Relaxed structures: R-3 NaBiO3(0001) on F-43m CdTe(111)B

3 cells of NaBiO3(0001) on 4 of CdTe(111)B, with [1-100] along [10-1]; the film is strained by −4.5% and −4.5% in the plane and +3.9% along its normal. The learned potential PET-MAD placed the film on the substrate, for up to three pairs of terminations. DFT then relaxed up to 6 Å on each side of the interface, with the rest of the substrate held and the rest of the film rigid, and the same atoms of each slab alone.

The interface (24 Bi, 24 Cd, 24 Na, 72 O and 24 Te atoms), relaxed in r2SCAN+rVV10:
168
Lattice="9.2304 0 0 4.6152 7.9938 0 0 0 56" pbc="T T F"
Te 2.317 1.34 6.826
Te 6.928 1.641 6.8
Cd 11.536 4.221 6.778
Te 4.873 5.19 6.795
Te 8.969 5.186 6.791
Cd 9.428 7.893 6.777
Cd 13.668 7.9 6.777
Cd 6.924 1.347 9.624
Cd 4.63 5.322 9.62
Cd 9.219 5.322 9.617
Cd 2.31 1.333 9.67
Te 4.615 2.665 10.592
Te 9.23 2.665 10.592
Te 6.923 6.662 10.592
Te 11.538 6.662 10.592
Cd 4.615 2.665 13.418
Cd 9.23 2.665 13.418
Cd 6.923 6.662 13.418
Cd 11.538 6.662 13.418
Te 0 0 14.361
Te 4.615 0 14.361
Te 2.308 3.997 14.361
Te 6.923 3.997 14.361
Cd 0 0 17.187
Cd 4.615 0 17.187
Cd 2.308 3.997 17.187
Cd 6.923 3.997 17.187
Te 2.308 1.332 18.129
Te 6.923 1.332 18.129
Te 4.615 5.329 18.129
Te 9.23 5.329 18.129
Cd 2.308 1.332 20.955
Cd 6.923 1.332 20.955
Cd 4.615 5.329 20.955
Cd 9.23 5.329 20.955
Te 4.609 2.663 21.885
Te 9.231 2.667 21.85
Te 6.927 6.658 21.913
Te 11.53 6.66 21.869
Cd 4.385 2.64 24.694
Cd 9.378 2.579 24.66
Cd 11.496 6.689 24.693
Cd 7.006 6.912 24.746
Te 6.912 4.013 25.392
Te 13.818 7.978 25.656
Te 4.679 0.081 25.837
Te 11.463 4.067 25.791
Cd 7.129 3.506 27.979
Na 3.868 3.507 28.39
Na 8.8 6.31 28.384
Na 8.738 0.679 28.509
O 10.464 7.134 29.548
O 4.032 1.594 29.573
O 1.135 1.765 29.577
O 7.091 1.929 29.606
O 8.538 4.245 29.626
O 11.575 4.539 29.57
O 4.033 6.782 29.558
O 7.051 7.139 29.58
O 5.784 4.323 29.651
Bi 5.607 0.838 30.64
Bi 10.217 3.495 30.661
Bi 5.616 6.156 30.667
Bi 2.534 0.832 30.851
Bi 11.763 6.159 30.883
Bi 7.144 3.498 31.114
O 4.136 0.131 31.966
O 2.333 2.562 31.982
O 10.327 5.134 31.987
O 4.137 5.45 32
O 5.744 7.795 31.976
O 11.593 7.927 31.964
O 5.718 2.416 32.07
O 8.788 2.79 32.074
O 6.933 5.269 32.088
Na 8.708 0.796 33.176
Na 4.03 3.494 33.172
Na 8.702 6.202 33.176
Na 5.609 0.825 33.871
Na 10.233 3.501 33.878
Na 5.602 6.168 33.882
O 0.9 1.516 35.007
O 7.372 1.74 35.01
O 3.941 1.905 35.008
O 5.515 4.181 35.007
O 2.757 4.405 35.01
O 8.556 4.569 35.008
O 10.13 6.846 35.007
O 7.372 7.069 35.01
O 13.171 7.234 35.008
Bi 2.533 0.833 36.053
Bi 7.148 3.498 36.053
Bi 11.763 6.162 36.053
Bi 8.689 0.831 36.417
Bi 4.073 3.496 36.417
Bi 8.689 6.161 36.417
O 1.091 0.148 37.462
O 2.663 2.425 37.46
O 8.463 2.589 37.459
O 5.706 2.812 37.462
O 7.278 5.09 37.46
O 3.848 5.254 37.459
O 10.321 5.477 37.462
O 11.893 7.754 37.46
O 8.463 7.918 37.459
Na 5.61 0.83 38.586
Na 10.225 3.495 38.586
Na 5.61 6.16 38.586
Na 2.533 0.833 39.295
Na 7.149 3.498 39.295
Na 11.764 6.162 39.295
O 7.053 1.516 40.42
O 4.295 1.74 40.423
O 10.095 1.905 40.421
O 2.438 4.181 40.42
O 8.911 4.405 40.423
O 5.479 4.569 40.421
O 7.053 6.846 40.42
O 4.295 7.069 40.423
O 10.095 7.234 40.421
Bi 8.686 0.833 41.466
Bi 4.071 3.498 41.466
Bi 8.686 6.162 41.466
Bi 5.612 0.831 41.829
Bi 10.227 3.496 41.829
Bi 5.612 6.161 41.829
O 7.245 0.148 42.875
O 8.816 2.425 42.873
O 5.386 2.589 42.872
O 2.629 2.812 42.875
O 4.201 5.09 42.873
O 10.001 5.254 42.872
O 7.245 5.477 42.875
O 8.816 7.754 42.873
O 5.386 7.918 42.872
Na 2.533 0.83 43.999
Na 7.149 3.495 43.999
Na 11.764 6.16 43.999
Na 8.687 0.832 44.705
Na 4.072 3.496 44.705
Na 8.687 6.161 44.705
O 4.019 1.533 45.857
O 1.185 1.764 45.859
O 7.017 1.86 45.859
O 8.634 4.198 45.857
O 5.8 4.429 45.859
O 11.633 4.524 45.859
O 4.019 6.863 45.857
O 10.416 7.093 45.859
O 7.017 7.189 45.859
Bi 5.612 0.832 46.991
Bi 10.228 3.496 46.991
Bi 5.612 6.161 46.991
Bi 2.537 0.831 47.171
Bi 7.152 3.496 47.171
Bi 11.767 6.16 47.171
O 4.118 0.144 48.298
O 2.337 2.542 48.298
O 5.766 2.469 48.296
O 8.733 2.809 48.298
O 10.382 5.133 48.296
O 6.953 5.206 48.298
O 4.118 5.473 48.298
O 5.766 7.798 48.296
O 11.568 7.871 48.298
Na 8.688 0.828 49.236
Na 4.073 3.493 49.236
Na 8.688 6.158 49.236

The strained slab of R-3 NaBiO3(0001) alone (24 Bi, 24 Na and 72 O atoms), relaxed in r2SCAN+rVV10:
120
Lattice="9.2304 0 0 4.6152 7.9938 0 0 0 33.6" pbc="T T F"
Na 8.69 0.837 6.519
Na 4.074 3.502 6.519
Na 8.69 6.167 6.519
O 4.03 1.519 7.429
O 1.199 1.791 7.429
O 6.996 1.867 7.431
O 8.645 4.185 7.43
O 5.814 4.455 7.43
O 11.61 4.532 7.431
O 4.029 6.849 7.431
O 10.429 7.119 7.431
O 6.994 7.197 7.429
Bi 5.613 0.838 8.553
Bi 10.228 3.502 8.553
Bi 5.613 6.167 8.552
Bi 2.536 0.838 8.738
Bi 7.151 3.502 8.739
Bi 11.766 6.167 8.74
O 4.127 0.13 9.862
O 5.742 2.478 9.862
O 2.353 2.57 9.861
O 8.743 2.795 9.863
O 10.358 5.142 9.863
O 6.968 5.235 9.862
O 4.128 5.46 9.863
O 5.743 7.807 9.861
O 11.583 7.899 9.863
Na 8.69 0.837 11.028
Na 4.073 3.502 11.028
Na 8.689 6.167 11.028
Na 5.613 0.838 11.734
Na 10.227 3.503 11.734
Na 5.612 6.168 11.733
O 0.903 1.521 12.866
O 7.375 1.745 12.869
O 3.944 1.909 12.867
O 5.518 4.186 12.866
O 2.76 4.409 12.869
O 8.559 4.574 12.867
O 10.133 6.85 12.866
O 7.375 7.074 12.869
O 13.174 7.239 12.867
Bi 2.536 0.838 13.912
Bi 7.151 3.502 13.912
Bi 11.766 6.167 13.912
Bi 8.692 0.836 14.275
Bi 4.076 3.501 14.275
Bi 8.692 6.165 14.275
O 1.094 0.152 15.321
O 2.666 2.43 15.319
O 8.466 2.594 15.318
O 5.709 2.817 15.321
O 7.281 5.094 15.319
O 3.851 5.258 15.318
O 10.324 5.481 15.321
O 11.896 7.759 15.319
O 8.466 7.923 15.318
Na 5.613 0.835 16.445
Na 10.228 3.5 16.445
Na 5.613 6.164 16.445
Na 2.536 0.838 17.154
Na 7.152 3.502 17.154
Na 11.767 6.167 17.154
O 7.056 1.521 18.279
O 4.298 1.745 18.282
O 10.098 1.909 18.28
O 2.441 4.186 18.279
O 8.914 4.409 18.282
O 5.482 4.574 18.28
O 7.056 6.85 18.279
O 4.298 7.074 18.282
O 10.098 7.239 18.28
Bi 8.689 0.838 19.325
Bi 4.074 3.502 19.325
Bi 8.689 6.167 19.325
Bi 5.615 0.836 19.688
Bi 10.23 3.501 19.688
Bi 5.615 6.165 19.688
O 7.248 0.152 20.734
O 8.819 2.43 20.731
O 5.389 2.594 20.731
O 2.632 2.817 20.734
O 4.204 5.094 20.731
O 10.004 5.258 20.731
O 7.248 5.481 20.734
O 8.819 7.759 20.731
O 5.389 7.923 20.731
Na 2.536 0.835 21.857
Na 7.152 3.5 21.857
Na 11.767 6.164 21.857
Na 8.69 0.836 22.564
Na 4.075 3.501 22.564
Na 8.69 6.165 22.564
O 4.022 1.538 23.716
O 1.188 1.769 23.718
O 7.02 1.864 23.717
O 8.637 4.203 23.716
O 5.803 4.433 23.718
O 11.636 4.529 23.717
O 4.022 6.867 23.716
O 10.418 7.098 23.718
O 7.02 7.194 23.717
Bi 5.615 0.836 24.85
Bi 10.231 3.501 24.85
Bi 5.615 6.165 24.85
Bi 2.54 0.836 25.029
Bi 7.155 3.5 25.029
Bi 11.77 6.165 25.029
O 4.121 0.149 26.156
O 2.34 2.546 26.157
O 5.769 2.473 26.155
O 8.736 2.813 26.156
O 10.385 5.138 26.155
O 6.956 5.211 26.157
O 4.121 5.478 26.156
O 5.769 7.802 26.155
O 11.571 7.876 26.157
Na 8.691 0.833 27.095
Na 4.076 3.498 27.095
Na 8.691 6.162 27.095

The interface (24 Bi, 24 Cd, 24 Na, 72 O and 24 Te atoms), relaxed in r2SCAN+rVV10:
168
Lattice="9.2304 0 0 4.6152 7.9938 0 0 0 60.48" pbc="T T F"
Te 2.314 3.997 7.588
Cd 2.31 1.56 9.276
Cd 4.422 5.212 9.283
Cd 9.438 5.22 9.285
Te 6.926 6.665 9.94
Cd 6.931 1.343 10.393
Te 4.593 2.676 10.602
Te 9.264 2.684 10.601
Te 11.545 6.642 10.599
Cd 4.615 2.665 13.372
Cd 9.23 2.665 13.372
Cd 6.923 6.662 13.372
Cd 11.538 6.662 13.372
Te 0 0 14.314
Te 4.615 0 14.314
Te 2.308 3.997 14.314
Te 6.923 3.997 14.314
Cd 0 0 17.14
Cd 4.615 0 17.14
Cd 2.308 3.997 17.14
Cd 6.923 3.997 17.14
Te 2.308 1.332 18.082
Te 6.923 1.332 18.082
Te 4.615 5.329 18.082
Te 9.23 5.329 18.082
Cd 2.308 1.332 20.909
Cd 6.923 1.332 20.909
Cd 4.615 5.329 20.909
Cd 9.23 5.329 20.909
Te 4.615 2.665 21.851
Te 9.23 2.665 21.851
Te 6.923 6.662 21.851
Te 11.538 6.662 21.851
Cd 4.649 2.648 24.674
Cd 9.227 2.672 24.683
Cd 6.931 6.619 24.675
Cd 11.546 6.654 24.669
Te 0.023 0 25.621
Te 2.334 3.968 25.624
Te 6.926 3.977 25.595
Te 9.215 7.976 25.633
Cd 6.905 3.972 28.42
Cd 11.68 4.592 28.373
Cd 9.734 7.564 28.381
Cd 13.276 7.727 28.362
Te 6.818 1.377 29.588
Te 9.238 5.126 29.553
Te 4.762 5.378 29.646
Na 3.818 3.686 32.35
Na 8.445 1.009 32.358
Na 8.447 6.362 32.373
O 3.788 1.686 33.213
O 10.194 1.987 33.21
O 6.75 2.055 33.245
O 8.39 4.361 33.236
O 5.573 4.631 33.234
O 11.352 4.723 33.229
O 13.01 7.014 33.228
O 10.197 7.312 33.231
O 6.724 7.386 33.209
Bi 9.978 3.686 34.35
Bi 5.364 6.345 34.348
Bi 5.366 1.022 34.356
Bi 2.286 1.02 34.523
Bi 11.518 6.349 34.546
Bi 6.904 3.684 34.555
O 0.873 0.001 35.647
O 2.111 2.753 35.649
O 6.72 0.089 35.669
O 3.874 0.305 35.651
O 5.486 2.661 35.67
O 8.501 2.971 35.667
O 10.105 5.324 35.664
O 6.726 5.427 35.662
O 3.883 5.637 35.663
Na 8.444 1.016 36.841
Na 3.82 3.684 36.842
Na 8.444 6.353 36.842
Na 5.366 1.02 37.546
Na 9.98 3.684 37.543
Na 5.366 6.349 37.543
O 9.886 1.703 38.684
O 7.129 1.926 38.687
O 3.697 2.091 38.685
O 5.271 4.367 38.684
O 11.744 4.591 38.687
O 8.312 4.756 38.685
O 9.886 7.032 38.684
O 7.129 7.255 38.687
O 12.928 7.42 38.685
Bi 2.289 1.019 39.73
Bi 6.904 3.684 39.73
Bi 11.519 6.348 39.73
Bi 8.445 1.018 40.093
Bi 3.83 3.682 40.093
Bi 8.445 6.347 40.093
O 3.604 0.111 41.136
O 0.847 0.334 41.139
O 2.419 2.611 41.136
O 8.219 2.776 41.136
O 5.462 2.998 41.139
O 7.034 5.276 41.136
O 3.604 5.44 41.136
O 10.078 5.663 41.139
O 11.649 7.941 41.136
Na 5.366 1.017 42.262
Na 9.982 3.681 42.262
Na 5.366 6.346 42.262
Na 2.289 1.019 42.971
Na 6.905 3.684 42.971
Na 11.52 6.348 42.971
O 6.81 1.703 44.096
O 4.052 1.926 44.099
O 9.851 2.091 44.097
O 11.425 4.367 44.096
O 8.667 4.591 44.099
O 5.236 4.756 44.097
O 6.809 7.032 44.096
O 13.282 7.255 44.099
O 9.851 7.42 44.097
Bi 8.442 1.019 45.143
Bi 3.827 3.684 45.143
Bi 8.442 6.348 45.143
Bi 5.368 1.018 45.506
Bi 9.983 3.682 45.506
Bi 5.368 6.347 45.506
O 0.527 0.111 46.548
O 8.572 2.611 46.549
O 5.142 2.776 46.548
O 3.957 5.276 46.549
O 9.758 5.44 46.548
O 8.572 7.941 46.549
O 7.001 0.334 46.551
O 2.386 2.998 46.551
O 7.001 5.663 46.551
Na 2.289 1.017 47.675
Na 6.905 3.681 47.675
Na 11.52 6.346 47.675
Na 8.443 1.018 48.382
Na 3.828 3.683 48.382
Na 8.443 6.347 48.382
O 3.775 1.72 49.533
O 6.774 2.046 49.535
O 10.172 1.95 49.536
O 8.39 4.384 49.533
O 5.556 4.615 49.536
O 11.389 4.71 49.535
O 13.005 7.049 49.533
O 10.172 7.28 49.536
O 6.774 7.375 49.535
Bi 5.369 1.018 50.667
Bi 9.984 3.683 50.667
Bi 5.369 6.347 50.667
Bi 2.293 1.017 50.847
Bi 6.908 3.682 50.847
Bi 11.523 6.346 50.847
O 6.709 0.064 51.975
O 3.874 0.33 51.974
O 2.094 2.728 51.975
O 5.523 2.655 51.973
O 8.489 2.995 51.974
O 10.138 5.319 51.973
O 6.709 5.393 51.975
O 3.874 5.659 51.974
O 5.523 7.984 51.973
Na 8.444 1.015 52.912
Na 3.829 3.679 52.912
Na 8.444 6.344 52.912
